Relaxed structures: amorphous SiO2/HfO2 with an oxide layer of 50% Gd and 50% Po

Each slab has the added oxide between SiO2 below and HfO2 above. Learned potentials melted, quenched and relaxed it. DFT then relaxed only its middle, for up to 12 steps.

A slab (Gd4Hf24O110Po4Si24), relaxed in r2SCAN:
166
Lattice="10.5 0 0 0 10.5 0 0 0 29" pbc="T T F"
O 4.05 3.231 5.05
O 6.595 4.036 5.122
O 1.349 4.02 5.302
O 7.47 6.649 5.313
O 6.12 1.372 5.459
O 3.249 5.728 5.533
O 5.039 7.69 5.468
Si 5.555 2.891 5.635
O 9.084 4.483 5.721
O 6.96 9.418 5.67
Si 2.902 4.169 5.782
Si 7.578 5.099 5.887
Si 6.583 7.89 5.949
O 8.576 0.774 6.141
Si 0.034 3.964 6.287
Si 3.808 7.034 6.297
Si 7.029 0.372 6.396
O 2.605 8.134 6.406
O 0.534 10.145 6.639
O 0.008 2.388 6.675
Si 9.966 0.881 6.951
O 5.448 2.96 7.241
Si 1.488 8.949 7.292
O 2.979 3.756 7.374
O 6.995 5.216 7.422
O 0.316 5.029 7.478
O 6.71 7.757 7.574
O 4.504 6.445 7.671
O 0.514 7.755 7.848
O 6.599 0.377 8.02
Si 6.077 6.374 8.14
Si 4.164 3.02 8.198
O 2.411 9.719 8.378
O 9.461 0.794 8.481
Si 0.559 6.25 8.489
O 3.743 1.508 8.606
Si 8.028 0.161 9.071
O 8.543 9.099 9.288
Si 2.775 0.456 9.395
O 1.846 5.787 9.352
O 4.643 3.803 9.502
O 9.816 6.649 9.589
O 6.108 6.361 9.728
O 1.503 1.332 9.905
Si 9.608 8.221 10.172
O 0.6 8.896 10.35
O 7.684 0.869 10.472
O 3.318 10.11 10.684
O 0.915 3.662 10.897
Si 1.786 5.098 10.856
Si 4.512 3.88 11.106
Po 2.376 8.327 11.193
Si 0.953 1.982 11.29
O 3.273 4.889 11.347
Si 6.207 6.148 11.312
O 9.986 1.426 11.664
O 5.748 4.674 11.728
O 7.778 6.134 11.739
O 8.985 8.343 11.683
Si 8.321 1.592 11.824
O 4.278 2.46 11.772
O 1.053 6.177 11.768
O 8.142 3.175 11.871
O 5.432 7.341 12.092
Gd 9.717 4.66 12.245
O 1.946 1.722 12.518
Si 8.415 7.282 12.736
O 2.046 8.948 13.013
O 7.703 0.864 13.174
Si 3.38 2.206 13.153
O 9.493 6.471 13.587
O 0.26 3.785 13.817
O 7.282 7.643 13.831
Si 5.59 7.697 13.751
O 4.136 0.982 13.899
O 3.255 3.506 14.046
O 5.296 9.242 14.029
O 4.769 6.591 14.547
Po 6.003 0.664 14.611
O 5.904 3.014 14.802
Po 1.598 7.864 14.797
O 10.326 8.808 14.921
Po 7.876 3.844 14.975
Si 0.613 4.018 15.403
Gd 4.333 4.549 15.588
Gd 8.851 7.235 15.733
O 1.751 5.179 15.816
Gd 9.568 0.332 15.901
O 9.681 4.749 15.873
O 7.106 5.469 15.937
O 2.384 9.211 15.921
O 8.037 2.088 16.006
O 0.888 2.485 15.987
O 7.87 9.257 16.056
O 0.558 7.392 17.427
O 0.528 0.267 17.549
O 5.909 0.432 17.553
O 3.193 3.866 17.572
O 5.798 3.871 17.633
O 5.922 7.386 17.749
O 3.034 0.443 17.819
O 3.093 7.326 17.809
O 8.364 7.264 17.839
O 8.44 0.45 17.868
Hf 1.719 2.129 17.916
O 0.714 3.938 18.005
O 8.283 3.885 17.97
Hf 1.767 5.662 18.011
Hf 1.922 9.128 17.974
Hf 7.061 9.157 17.984
Hf 7.12 2.155 18.105
Hf 7.008 5.581 18.143
Hf 4.463 0.424 19.227
Hf 4.401 3.847 19.242
Hf 9.778 0.327 19.339
Hf 9.731 3.908 19.337
Hf 4.496 7.403 19.253
Hf 9.749 7.403 19.292
O 0.345 2.034 19.418
O 0.406 9.089 19.43
O 5.567 9.207 19.42
O 5.606 2.125 19.473
O 5.544 5.598 19.513
O 0.347 5.763 19.499
O 3.052 2.214 19.675
O 3.033 5.54 19.674
O 3.09 9.129 19.683
O 8.322 9.119 19.673
O 8.332 2.106 19.765
O 8.322 5.644 19.764
O 4.226 0.383 21.383
O 9.475 0.384 21.376
O 4.223 3.879 21.383
O 9.473 3.881 21.378
O 4.221 7.377 21.377
O 9.47 7.379 21.372
O 1.696 0.382 21.577
O 6.943 0.378 21.573
O 1.693 3.88 21.577
O 6.942 3.878 21.576
O 1.69 7.38 21.566
O 6.941 7.379 21.566
Hf 2.81 2.132 21.867
Hf 8.059 2.129 21.86
Hf 2.807 5.632 21.861
Hf 8.057 5.63 21.855
Hf 2.807 9.129 21.858
Hf 8.057 9.129 21.853
Hf 0.22 0.379 22.964
Hf 5.471 0.377 22.968
Hf 0.218 3.88 22.966
Hf 5.471 3.878 22.968
Hf 0.218 7.379 22.958
Hf 5.47 7.377 22.961
O 4.173 2.132 23.347
O 9.421 2.132 23.338
O 4.171 5.633 23.338
O 9.42 5.635 23.334
O 4.173 9.128 23.333
O 9.422 9.13 23.328
O 1.364 2.13 23.391
O 6.616 2.126 23.387
O 1.363 5.633 23.385
O 6.615 5.63 23.383
O 1.365 9.127 23.383
O 6.616 9.125 23.383

A slab (Gd4Hf24O110Po4Si24), relaxed in r2SCAN:
166
Lattice="10.5 0 0 0 10.5 0 0 0 29" pbc="T T F"
O 5.556 5.339 5.055
O 2.915 6.08 5.082
O 3.831 10.454 5.094
O 4.749 7.971 5.176
O 6.627 9.704 5.198
O 1.243 9.675 5.329
O 7.293 3.114 5.607
Si 4.431 6.442 5.56
O 9.223 9.119 5.597
Si 5.069 9.499 5.634
O 1.045 4.351 5.716
O 0.517 7.113 5.714
Si 2.395 0.167 5.892
O 1.891 1.73 5.947
O 9.864 2.401 6.018
Si 1.555 5.878 5.971
Si 6.113 4.17 6.053
Si 0.204 8.68 6.106
Si 7.862 9.688 6.275
Si 0.844 2.901 6.452
O 4.822 3.277 6.526
Si 8.362 2.306 6.584
O 8.015 0.734 6.764
O 4.457 6.346 7.174
O 5.171 9.845 7.233
O 6.718 4.893 7.392
O 2.683 10.059 7.379
O 7.599 8.615 7.49
O 1.917 5.953 7.552
O 0.293 8.938 7.713
Si 4.509 2.993 8.105
O 8.348 3.036 8.055
O 0.941 3.118 8.065
Si 3.371 5.82 8.237
Si 4.021 10.445 8.215
O 3.85 1.557 8.304
Si 7.117 3.914 8.636
O 3.652 4.265 8.655
O 5.883 2.919 8.939
Si 7.794 8.402 9.117
Si 10.442 9.501 9.155
O 9.635 0.426 9.297
O 7.338 6.919 9.521
O 3.462 6.689 9.598
Si 0.694 3.163 9.661
O 9.346 8.437 9.662
O 4.183 9.883 9.675
O 7.571 4.481 10.039
O 1.329 9.798 9.954
O 6.992 9.435 10.066
O 1.75 2.047 10.236
O 0.996 4.644 10.209
O 9.761 2.744 10.348
Si 9.377 1.214 10.725
Si 7.817 5.92 10.7
Si 1.544 0.596 10.931
O 9.365 6.011 11.123
Si 2.952 7.047 11.092
O 1.308 7.06 11.097
Si 4.093 9.89 11.285
O 7.959 0.909 11.4
Si 0.424 5.685 11.366
O 3.603 8.412 11.649
Si 7.046 10.038 11.594
O 0.109 0.686 11.729
O 2.873 0.348 11.788
O 6.804 6.07 11.949
O 5.479 10.399 11.91
O 3.396 6.061 12.28
Po 3.077 3.972 12.777
O 0.79 5.081 12.806
O 7.606 9.091 12.758
O 5.066 4.011 12.97
Po 6.72 5.074 13.699
O 3.025 2.189 13.841
O 8.506 6.302 14.112
Po 1.979 6.756 14.342
O 9.426 1.14 14.393
Po 0.38 10.345 14.504
O 2.895 4.908 14.63
O 5.978 6.706 14.565
Hf 7.754 8.171 14.578
O 9.714 8.742 14.857
Si 3.858 1.92 15.187
O 5.481 1.955 15.215
O 3.291 7.904 15.209
O 6.314 9.234 15.523
O 3.638 0.39 15.739
O 0.319 3.81 15.883
Gd 9.552 5.686 15.963
O 1.256 6.232 16.179
O 0.726 0.432 16.386
Gd 9.545 2.12 16.412
O 3.164 2.821 16.381
Hf 5.7 0.4 16.495
Gd 4.98 7.561 16.485
O 8.006 7.348 16.594
O 8.271 4.059 16.826
Hf 1.914 4.27 16.909
O 7.591 0.755 17.063
Gd 2.647 0.856 17.718
O 4.66 9.449 17.849
O 4.676 5.877 17.86
O 4.826 1.604 18.013
O 1.163 2.608 18.13
O 9.704 5.894 18.305
O 9.572 9.28 18.401
Hf 8.403 7.545 18.523
O 9.039 2.182 18.68
Hf 8.29 4.264 18.774
O 1.813 5.019 18.755
Hf 8.133 0.234 18.886
O 7.044 8.912 19.02
O 7.227 6.042 19.227
O 6.557 3.659 19.438
O 1.394 0.429 19.554
Hf 5.265 5.598 19.658
O 1.553 7.695 19.673
Hf 0.22 2.135 19.814
Hf 5.24 2.212 19.835
Hf 0.584 5.98 19.848
Hf 5.227 9.379 19.802
Hf 0.409 9.226 19.929
O 6.588 0.659 19.996
O 4.192 3.953 20.343
O 9.789 4.063 20.27
O 4.605 7.501 20.28
O 4.078 0.485 20.356
O 9.525 0.468 20.41
O 9.533 7.535 20.36
O 0.237 2.252 21.978
O 5.487 2.252 21.976
O 0.239 5.752 21.98
O 5.489 5.754 21.978
O 0.241 9.247 21.983
O 5.489 9.25 21.979
O 2.961 2.26 22.172
O 8.21 2.251 22.17
O 2.959 5.763 22.174
O 8.211 5.755 22.174
O 2.961 9.257 22.173
O 8.213 9.252 22.173
Hf 4.076 0.508 22.459
Hf 9.327 0.502 22.46
Hf 4.076 4.011 22.46
Hf 9.326 4.003 22.46
Hf 4.078 7.509 22.462
Hf 9.33 7.503 22.465
Hf 1.49 2.258 23.562
Hf 6.738 2.251 23.56
Hf 1.49 5.759 23.566
Hf 6.741 5.753 23.563
Hf 1.493 9.256 23.567
Hf 6.742 9.252 23.563
O 0.195 0.508 23.935
O 5.443 0.506 23.934
O 0.194 4.008 23.936
O 5.444 4.007 23.934
O 0.199 7.503 23.941
O 5.449 7.504 23.936
O 2.637 0.51 23.984
O 7.886 0.502 23.985
O 2.637 4.01 23.986
O 7.886 4 23.983
O 2.642 7.511 23.993
O 7.891 7.504 23.991

A slab (Gd4Hf24O110Po4Si24), relaxed in r2SCAN:
166
Lattice="10.5 0 0 0 10.5 0 0 0 29" pbc="T T F"
O 7.792 6.409 5.2
O 9.318 0.576 5.314
O 5.131 6.697 5.309
O 0.735 9.336 5.338
O 4.4 3.028 5.391
O 6.5 4.325 5.353
O 9.634 3.344 5.484
O 7.236 1.981 5.639
O 1.735 3.892 5.576
O 2.828 7.731 5.598
O 10.344 5.91 5.691
Si 6.416 5.857 5.775
Si 8.843 1.992 5.974
Si 5.953 2.95 5.955
O 9.013 8.357 5.954
Si 0.259 4.372 6.095
Si 9.833 9.723 6.05
Si 9.035 6.769 6.156
Si 2.049 9.017 6.195
Si 3.193 3.701 6.304
O 2.794 10.474 6.303
Si 3.943 6.858 6.411
O 3.531 5.275 6.785
O 3.059 2.506 7.426
O 6.294 5.914 7.404
O 9.304 1.963 7.543
O 5.747 2.725 7.544
O 4.352 7.884 7.647
Si 2.815 0.906 7.655
O 0.318 4.396 7.722
O 8.743 6.346 7.729
O 1.593 8.544 7.678
O 9.842 10.011 7.65
O 1.346 0.961 8.346
Si 10.226 0.905 8.377
O 3.918 0.04 8.541
Si 7.461 5.685 8.506
O 7.516 4.09 8.823
Si 4.292 8.944 8.877
Si 6.089 3.319 8.964
Si 0.781 4.91 9.214
Si 1.487 8.09 9.234
O 0.985 6.549 9.269
O 4.841 4.181 9.441
O 2.231 4.302 9.572
O 5.743 9.052 9.587
O 3.048 8.345 9.801
O 7.045 6.303 9.945
O 9.954 0.874 9.958
O 6.224 2.078 9.955
O 0.572 9.006 10.192
O 10.193 4.325 10.256
Si 3.583 4.284 10.462
O 7.463 0.261 11.028
Si 6.548 9.392 10.991
Si 0.298 10.42 11.008
O 3.907 5.705 11.145
Si 7.083 1.833 11.304
O 7.696 8.271 11.3
O 1.722 0.555 11.542
O 8.248 2.918 11.527
O 3.524 3.052 11.522
Si 7.504 6.651 11.478
Po 4.069 1.016 11.639
Si 9.402 4.125 11.676
O 8.664 5.594 11.857
O 5.379 9.594 12.086
O 1.384 6.026 12.395
Po 3.049 7.029 12.365
O 9.956 10.322 12.382
O 5.938 1.837 12.482
O 6.535 6.623 12.818
O 10.291 3.74 12.951
O 3.463 0.734 13.516
O 1.699 8.772 13.515
Gd 1.025 0.479 13.82
Po 7.829 10.448 13.935
O 3.452 5.847 14.001
Gd 1.153 4.795 14.305
Si 6.906 7.163 14.33
O 7.968 8.435 14.276
O 0.203 7 14.905
O 9.461 0.383 15.004
Si 1.297 8.205 14.953
O 2.152 2.291 15.156
O 7.794 6.131 15.197
O 5.566 7.56 15.159
Po 3.995 1.618 15.362
O 6.721 0.112 15.604
Hf 4.083 6.234 15.839
O 2.558 7.702 15.84
O 0.965 9.565 15.821
O 10.023 4.694 16.103
O 3.688 10.316 16.213
O 5.312 4.765 16.336
O 2.527 4.91 16.32
Hf 9.324 6.543 16.326
Gd 5.745 9.346 17.121
Gd 9.565 9.985 17.145
O 4.259 7.593 17.526
O 0.368 7.743 17.522
O 7.911 8.191 17.453
Hf 2.389 9.054 17.523
O 9.129 1.622 17.607
O 4.129 2.518 17.653
O 0.814 2.595 17.735
Hf 9.583 3.715 17.811
Hf 2.372 3.819 17.948
O 7.544 3.398 17.98
Hf 5.69 4.056 18.1
O 8.997 5.804 18.284
O 1.047 10.305 18.295
O 6.185 0.511 18.584
O 3.709 10.031 18.725
O 0.866 4.908 18.76
O 3.818 4.938 18.89
O 6.198 5.766 19.001
Hf 7.75 1.607 19.209
Hf 0.519 6.78 19.241
Hf 7.682 7.155 19.189
Hf 4.294 1.286 19.319
Hf 0.391 1.355 19.324
Hf 4.367 6.793 19.331
O 9.195 0.212 19.54
O 2.366 7.701 19.476
O 2.458 2.354 19.727
O 5.93 8.131 19.749
O 5.833 2.717 19.811
O 9.476 2.907 19.815
O 9.432 7.873 19.87
O 0.67 1.531 21.422
O 4.167 1.532 21.422
O 7.668 1.533 21.424
O 0.67 6.782 21.414
O 4.17 6.783 21.414
O 7.671 6.783 21.416
O 0.67 4.058 21.612
O 4.167 4.058 21.609
O 7.669 4.059 21.612
O 0.669 9.31 21.612
O 4.175 9.311 21.611
O 7.673 9.312 21.608
Hf 2.418 2.941 21.904
Hf 5.917 2.943 21.901
Hf 9.418 2.943 21.903
Hf 2.422 8.195 21.895
Hf 5.923 8.195 21.895
Hf 9.42 8.194 21.898
Hf 0.67 0.278 23.006
Hf 4.172 0.278 23.005
Hf 7.672 0.279 23.005
Hf 0.671 5.53 22.999
Hf 4.169 5.531 22.997
Hf 7.67 5.531 22.999
O 2.418 1.571 23.38
O 5.915 1.575 23.378
O 9.422 1.573 23.378
O 2.42 4.381 23.429
O 5.918 4.385 23.424
O 9.419 4.383 23.427
O 2.418 6.823 23.367
O 5.92 6.826 23.369
O 9.423 6.824 23.371
O 2.423 9.629 23.425
O 5.925 9.632 23.427
O 9.418 9.63 23.43

A slab (Gd4Hf24O110Po4Si24), relaxed in r2SCAN:
166
Lattice="10.5 0 0 0 10.5 0 0 0 30" pbc="T T F"
O 3.676 7.601 5.483
O 3.082 10.198 5.616
O 5.307 5.463 5.698
O 2.122 2.226 5.779
O 2.661 4.949 5.773
O 0.123 4.007 5.974
O 5.762 9.239 5.989
Si 3.829 6.07 6.08
O 0.396 0.261 6.207
O 7.866 4.524 6.232
O 7.292 7.121 6.223
Si 4.127 9.036 6.162
O 8.884 2.026 6.332
Si 1.704 3.715 6.336
O 8.358 9.813 6.286
Si 1.979 0.696 6.355
Si 6.698 5.622 6.579
Si 9.169 3.607 6.657
Si 7.172 8.71 6.655
Si 9.377 0.523 6.785
O 3.804 6.419 7.663
O 4.008 9.13 7.778
O 2.336 0.606 7.95
O 1.901 3.538 7.939
O 6.119 5.39 8.13
O 9.402 3.874 8.242
O 7.287 8.563 8.289
O 9.405 0.626 8.412
O 8.967 6.445 8.526
Si 3.455 10.267 8.774
Si 4.685 5.792 8.854
Si 9.754 5.168 9.147
O 0.86 5.498 9.199
Si 8.414 7.812 9.2
O 4.608 0.813 9.296
Si 2.051 4.362 9.313
O 3.637 4.679 9.427
O 9.68 8.791 9.384
Si 9.751 10.359 9.789
O 5 6.72 10.125
O 2.935 9.443 10.057
O 0.628 0.083 10.613
O 1.575 3.66 10.703
O 9.561 4.69 10.728
O 7.813 7.543 10.667
Si 4.951 1.216 10.82
O 6.541 1.255 10.862
O 8.76 0.303 10.968
O 4.277 2.6 11.306
Si 0.418 4.338 11.645
Si 3.371 9.411 11.621
Si 4.656 6.686 11.724
O 4.613 10.433 11.779
Si 7.499 0.52 11.929
O 3.601 7.872 12.023
O 6.303 3.965 12.175
O 4.085 5.235 12.169
Si 7.416 7.86 12.195
Si 0.689 10.081 12.177
Si 4.699 3.734 12.421
O 0.876 5.654 12.447
O 0.073 8.594 12.386
O 6.006 7.117 12.502
O 7.221 9.487 12.482
O 2.248 10.076 12.558
O 0.026 3.17 12.716
O 10.45 0.58 13.208
O 7.492 1.562 13.19
O 8.414 7.243 13.307
Po 7.865 3.664 13.412
Po 0.214 7.135 13.834
Si 0.158 2.027 13.894
O 4.303 3.175 13.876
O 1.991 8.038 14.459
O 1.471 2.061 14.806
O 9.327 2.362 14.787
O 6.836 4.331 14.96
Po 7.706 8.594 15.353
Po 5.349 2.152 15.473
O 4.101 6.457 15.451
O 4.177 0.6 15.684
Si 2.65 7.113 15.677
O 1.526 5.916 15.815
O 9.589 8.056 15.823
O 7.731 0.005 15.908
Gd 1.884 3.732 16.221
Gd 2.174 0.106 16.435
Hf 9.026 1.436 16.638
O 4.206 3.498 16.602
Gd 5.592 5.543 16.634
O 10.469 0.082 16.797
O 2.696 8.199 16.91
O 7.2 2.493 16.964
O 10.425 3.043 17.023
O 6.962 7.564 16.97
O 2.376 1.887 17.758
Gd 10.476 8.526 18.072
O 4.83 6.732 18.434
O 8.503 9.652 18.587
O 1.972 9.77 18.615
O 5.3 1.682 18.663
O 8.892 1.766 18.716
O 1.844 4.238 18.659
O 5.46 4.26 18.665
Hf 3.693 2.896 18.834
O 8.645 4.292 18.801
O 5.248 9.319 18.829
Hf 7.03 2.862 18.947
Hf 7.069 8.269 18.949
Hf 10.426 3.249 18.959
Hf 3.401 8.162 18.991
O 1.511 7.137 19.12
O 8.973 7.165 19.089
Hf 5.257 0.319 20.188
Hf 8.793 0.311 20.203
O 0.321 1.733 20.222
Hf 1.922 5.577 20.221
Hf 5.194 5.611 20.192
Hf 1.778 0.354 20.264
O 3.456 1.52 20.313
Hf 8.562 5.636 20.252
O 6.825 6.792 20.306
O 7.046 1.462 20.418
O 3.571 4.231 20.593
O 0.012 4.69 20.592
O 3.551 6.794 20.558
O 0.002 9.631 20.627
O 6.973 4.275 20.717
O 3.483 9.491 20.695
O 7.075 9.495 20.692
O 1.768 0.2 22.33
O 5.268 0.203 22.324
O 8.759 0.202 22.326
O 1.77 5.452 22.334
O 5.273 5.455 22.336
O 8.762 5.453 22.338
O 1.773 2.923 22.523
O 5.269 2.926 22.528
O 8.768 2.926 22.526
O 1.771 8.173 22.525
O 5.274 8.172 22.529
O 8.77 8.172 22.526
Hf 0.021 4.04 22.815
Hf 3.521 4.039 22.816
Hf 7.019 4.043 22.819
Hf 0.02 9.288 22.811
Hf 3.523 9.287 22.809
Hf 7.021 9.289 22.81
Hf 5.269 1.449 23.913
Hf 1.77 1.45 23.913
Hf 8.767 1.452 23.912
Hf 1.772 6.702 23.917
Hf 5.273 6.702 23.922
Hf 8.77 6.703 23.922
O 0.013 0.155 24.282
O 3.523 0.153 24.282
O 7.016 0.156 24.284
O 0.021 2.596 24.335
O 3.518 2.595 24.342
O 7.019 2.598 24.342
O 0.022 5.406 24.289
O 3.521 5.405 24.291
O 7.018 5.406 24.3
O 0.021 7.848 24.34
O 3.522 7.847 24.34
O 7.024 7.851 24.344

A slab (Gd4Hf24O110Po4Si24), relaxed in r2SCAN:
166
Lattice="10.5 0 0 0 10.5 0 0 0 30" pbc="T T F"
O 2.317 4.683 5.475
O 10.159 4.002 5.638
O 4.77 3.497 5.669
O 4.715 6.122 5.746
O 7.372 3.883 6.027
Si 3.841 4.795 6.068
O 1.594 2.268 6.249
Si 1.159 3.825 6.264
O 6.919 7.622 6.279
O 6.469 1.469 6.501
O 2.811 0.039 6.621
Si 6.066 3.047 6.552
Si 8.874 3.632 6.589
O 8.157 9.908 6.622
Si 5.41 7.195 6.756
O 4.389 8.449 6.824
O 8.982 2.022 6.883
O 9.612 7.793 7.036
Si 7.846 0.887 7.178
Si 8.081 8.376 7.163
Si 2.26 1.358 7.398
Si 3.17 9.232 7.515
O 3.602 4.779 7.667
O 1.856 8.238 7.681
O 1.033 4.197 7.85
O 8.996 4.578 7.912
O 5.712 3.369 8.124
O 3.384 2.216 8.21
Si 0.318 7.854 8.157
O 5.585 6.609 8.271
O 1.217 0.791 8.5
Si 4.162 3.597 8.609
O 7.567 8.204 8.723
O 7.768 0.681 8.764
Si 10.361 4.846 8.764
O 0.245 6.421 8.93
O 3.718 9.927 8.891
O 10.392 9.069 9.133
Si 6.238 7.493 9.457
Si 0.513 10.476 9.709
O 5.759 8.903 10.031
O 10.423 4.052 10.146
O 4.198 4.257 10.106
Si 8.266 1.205 10.221
Si 4.538 9.886 10.258
O 9.803 0.78 10.369
O 8.199 2.8 10.429
O 4.991 0.881 10.672
O 5.833 6.462 10.679
O 1.467 10.196 10.975
O 8.412 5.348 11.052
Si 4.559 5.497 11.133
Si 9.178 3.86 11.2
O 7.42 0.5 11.435
O 3.213 6.377 11.449
O 3.764 9.22 11.494
O 0.615 6.293 11.628
Si 6.001 1.118 11.945
Po 9.247 6.962 11.893
O 6.195 2.679 12.247
Si 2.376 9.631 12.181
Si 1.978 6.652 12.495
O 4.986 4.932 12.579
O 9.646 3.577 12.681
O 1.771 8.271 12.8
O 2.632 0.244 13.327
O 5.308 0.43 13.258
Si 5.295 3.528 13.31
O 3.893 2.631 13.475
O 9.213 6.426 13.74
Si 3.923 1.055 13.946
O 1.958 5.844 13.872
Gd 0.137 4.613 14.403
O 5.938 3.696 14.738
O 3.904 1.012 15.54
Po 5.183 7.31 15.62
Po 9.86 9.009 15.578
O 3.336 8.086 15.677
O 9.136 0.244 15.984
O 10.412 3.15 16.108
O 10.489 5.961 16.18
O 2.309 3.932 16.255
O 8.348 7.871 16.257
Gd 4.543 3.261 16.408
O 4.463 5.66 16.45
Po 8.231 2.435 16.627
Gd 2.116 6.36 16.673
O 7.932 4.467 16.786
O 0.871 8.679 16.924
O 1.523 1.3 17.033
Si 1.273 2.909 16.995
Gd 2.952 10.044 17.033
O 5.611 8.469 17.114
O 6.228 1.907 17.197
Hf 8.794 6.197 17.251
O 9.164 2.292 18.444
O 4.314 3.52 18.639
O 1.365 3.148 18.65
O 2.117 7.084 18.721
O 4.476 10.287 18.697
O 7.278 6.479 18.761
O 9.849 6.868 18.758
O 9.853 10.082 18.935
O 1.864 10.152 19.03
O 7.017 10.215 19.017
O 4.73 6.722 19.099
Hf 0.47 1.264 19.209
Hf 5.876 1.437 19.207
Hf 5.757 8.514 19.205
O 6.861 3.272 19.252
Hf 0.55 8.426 19.285
Hf 5.745 4.988 19.413
Hf 2.975 3.386 20.343
O 9.439 4.804 20.357
O 4.295 1.603 20.492
Hf 8.458 3.137 20.462
Hf 8.536 6.585 20.46
Hf 3.164 6.718 20.456
Hf 8.445 10.13 20.457
Hf 3.257 10.332 20.484
O 4.318 8.613 20.627
O 9.633 1.438 20.717
O 9.593 8.38 20.745
O 1.789 1.539 20.805
O 4.324 4.899 20.783
O 7.057 8.383 20.813
O 7.071 1.376 20.908
O 1.884 5.023 20.856
O 1.792 8.405 20.921
O 6.998 5.124 20.978
O 2.95 3.222 22.544
O 8.201 3.219 22.548
O 2.946 6.729 22.542
O 8.198 6.718 22.547
O 2.953 10.22 22.54
O 8.204 10.213 22.548
O 0.425 3.222 22.736
O 5.678 3.22 22.742
O 0.422 6.723 22.736
O 5.673 6.721 22.739
O 0.427 10.221 22.735
O 5.678 10.22 22.741
Hf 1.543 1.471 23.025
Hf 6.793 1.469 23.034
Hf 1.539 4.974 23.027
Hf 6.79 4.972 23.032
Hf 1.542 8.472 23.024
Hf 6.791 8.47 23.032
Hf 4.206 3.22 24.128
Hf 9.458 3.219 24.129
Hf 4.203 6.722 24.127
Hf 9.456 6.72 24.128
Hf 4.206 10.219 24.126
Hf 9.461 10.217 24.128
O 0.107 1.469 24.549
O 2.914 1.473 24.497
O 8.167 1.472 24.503
O 2.91 4.976 24.498
O 8.164 4.972 24.502
O 2.913 8.476 24.498
O 8.164 8.469 24.505
O 5.354 1.469 24.554
O 0.104 4.971 24.551
O 5.351 4.971 24.555
O 0.106 8.471 24.551
O 5.354 8.468 24.554
